Relaxed point defects in SrCa2Sn2O7 (Cmc21)

Each is one defect in a periodic cell, named by the atoms that it adds and removes. Nearby atoms may have rearranged, and its site needn't be the most stable one. Unless it was free, the lattice is the bulk crystal's, which may come from another functional.

One interstitial H atom (Ca16HO56Sn16Sr8, charge +1), loosely relaxed in r2SCAN+rVV10:
97
Lattice="0 0 11.424 9.8932 2.8282 5.712 0 11.3126 5.712" pbc="T T T"
Ca 3.812 1.242 2.387
O 0.009 4.68 2.718
Sr 0.001 1.469 3.029
H 4.063 2.884 4.043
O 2.472 5.839 4.065
O 1.62 3.098 4.502
O 0.003 0.992 5.603
Sn 2.026 1.434 5.635
O 0.001 6.657 5.555
O 3.995 1.997 5.656
Sn 7.857 4.245 5.671
Ca 3.738 4.315 5.705
Sn 2.014 7.096 5.664
O 5.896 4.728 5.908
O 3.992 7.513 5.892
Sr 0.002 9.865 5.873
O 7.537 2.578 6.845
O 2.365 11.061 6.828
O 2.27 5.512 6.959
O 1.723 2.625 7.309
O 8.214 5.433 7.339
O 1.664 8.285 7.316
Ca 3.781 1.512 8.222
Ca 6.146 9.965 8.248
Ca 6.147 4.358 8.28
Ca 3.76 7.195 8.288
Sn 2.001 4.259 8.548
Sn 7.863 7.083 8.53
Sn 2.005 9.902 8.517
O 3.993 3.811 8.607
Sr 0.007 1.48 8.728
O 5.885 6.632 8.737
Sr 0.009 7.115 8.741
O 3.997 9.505 8.689
O 7.525 3.067 9.716
O 7.536 8.737 9.721
O 2.338 11.579 9.684
O 2.413 5.87 9.779
O 1.702 3.079 10.197
O 8.197 5.884 10.187
O 1.715 8.693 10.174
O 8.223 11.553 10.175
Ca 3.791 4.156 11.048
Ca 6.119 6.974 11.123
Ca 3.793 9.81 11.084
Ca 6.133 12.65 11.082
O 0.005 1.027 11.304
O 0.03 6.632 11.318
Sn 2.031 1.421 11.36
Sn 7.864 4.231 11.377
Sn 2.059 7.052 11.409
Sn 7.861 9.907 11.376
O 4.011 1.876 11.543
O 5.885 4.692 11.59
Sr 9.848 7.035 11.629
O 4.016 7.555 11.594
Sr 0.009 9.837 11.573
O 5.894 10.389 11.581
O 7.516 2.583 12.571
O 7.525 8.24 12.574
O 2.451 11.116 12.555
O 2.52 5.387 12.671
O 8.187 5.42 13.049
O 1.698 8.266 13.039
O 8.222 11.08 13.038
O 1.751 2.592 13.071
Ca 6.148 4.314 13.962
Ca 3.782 7.196 13.988
Ca 6.122 10.004 13.958
O 0.018 10.335 14.125
Sn 7.836 7.073 14.243
O 9.871 7.471 14.192
Sn 2.047 9.932 14.214
Sn 7.863 12.73 14.222
O 9.885 13.157 14.16
Sn 2.017 4.225 14.286
O 5.874 6.569 14.448
O 4.01 9.458 14.448
O 5.891 12.275 14.416
O 4.052 3.511 14.682
O 7.531 3.08 15.423
O 7.509 8.73 15.432
O 2.358 11.597 15.394
O 8.192 5.891 15.905
O 1.696 8.719 15.871
O 8.213 11.53 15.884
Ca 6.115 6.989 16.834
Ca 3.793 9.796 16.815
Ca 6.134 12.638 16.795
Sn 7.871 9.891 17.088
Sr 9.884 7.002 17.318
O 5.898 10.372 17.304
O 7.531 8.239 18.286
O 8.228 11.086 18.738
Sn 7.878 12.732 19.932
O 5.916 12.241 20.14
Sr 9.888 9.971 20.155

One interstitial H atom (Ca16HO56Sn16Sr8, charge -1), loosely relaxed in r2SCAN+rVV10:
97
Lattice="0 0 11.424 9.8932 2.8282 5.712 0 11.3126 5.712" pbc="T T T"
Ca 3.779 1.513 2.54
O 2.327 5.907 3.996
O 1.664 3.066 4.483
O 5.952 4.423 5.147
Ca 3.784 4.194 5.472
O 0.006 0.994 5.588
Sn 7.876 4.198 5.616
Sn 2.031 1.417 5.657
Sn 2.01 7.087 5.66
O 3.959 7.618 5.749
O 3.994 1.897 5.876
Sr 0.003 4.207 5.92
Sr 0 9.848 5.886
O 2.368 11.054 6.848
O 7.477 2.598 6.854
O 2.227 5.406 6.853
H 4.868 5.53 6.979
O 1.697 2.6 7.336
O 7.977 5.426 7.299
O 1.67 8.266 7.322
Ca 3.777 1.474 8.235
Ca 3.846 7.094 8.172
Ca 6.106 10.006 8.254
Ca 6.039 4.413 8.387
O 9.85 7.443 8.426
Sn 2.035 4.243 8.55
O 0 4.66 8.484
Sn 2.041 9.899 8.517
Sn 7.811 7.097 8.569
Sr 0.015 1.458 8.743
Sr 9.826 4.327 8.735
Sr 0.002 7.122 8.74
O 4.006 9.424 8.715
O 3.971 3.694 8.835
O 5.891 6.681 8.996
O 7.527 3.092 9.711
O 2.401 5.917 9.711
O 7.579 8.809 9.688
O 2.383 11.562 9.707
O 1.649 3.065 10.219
O 8.229 5.873 10.2
O 1.695 8.715 10.186
O 8.209 11.567 10.183
Ca 3.789 9.793 11.095
Ca 6.099 12.701 11.066
Ca 3.768 4.133 11.188
Ca 6.111 6.936 11.268
O 9.879 9.508 11.291
O 0.001 1.007 11.379
Sn 2.024 1.411 11.388
Sn 7.859 4.228 11.413
Sn 2.039 7.062 11.379
Sn 7.857 9.926 11.374
O 3.99 1.861 11.604
O 5.889 4.656 11.615
Sr 0 9.843 11.565
O 5.89 10.404 11.577
O 3.999 7.536 11.654
O 7.586 2.513 12.509
O 2.398 11.066 12.549
O 2.308 5.393 12.566
O 7.553 8.269 12.583
O 1.692 8.238 13.04
O 8.215 11.109 13.04
O 1.663 2.584 13.057
O 8.204 5.441 13.052
Ca 3.765 7.186 14.022
Ca 6.122 9.993 13.953
O 0.042 10.298 14.074
Sn 2.009 4.238 14.245
Ca 6.119 4.327 14.18
Sn 2.034 9.906 14.209
Sn 7.849 12.747 14.235
O 9.889 13.165 14.166
Sn 7.865 7.091 14.265
O 3.962 3.775 14.39
O 5.893 6.654 14.41
O 4.004 9.471 14.422
O 5.887 12.256 14.448
Sr 0.007 7.101 14.452
O 7.802 3.049 15.335
O 7.543 8.774 15.403
O 2.343 11.576 15.419
O 8.239 5.896 15.901
O 1.661 8.729 15.871
O 8.195 11.543 15.895
Ca 3.783 9.849 16.788
Ca 6.107 12.663 16.809
Ca 6.036 6.78 16.893
O 9.882 9.479 17.01
Sn 7.834 9.88 17.089
Sr 9.865 7.027 17.323
O 5.884 10.41 17.309
O 7.443 8.212 18.283
O 8.213 11.038 18.76
Sn 7.906 12.708 19.91
O 5.912 12.31 20.141
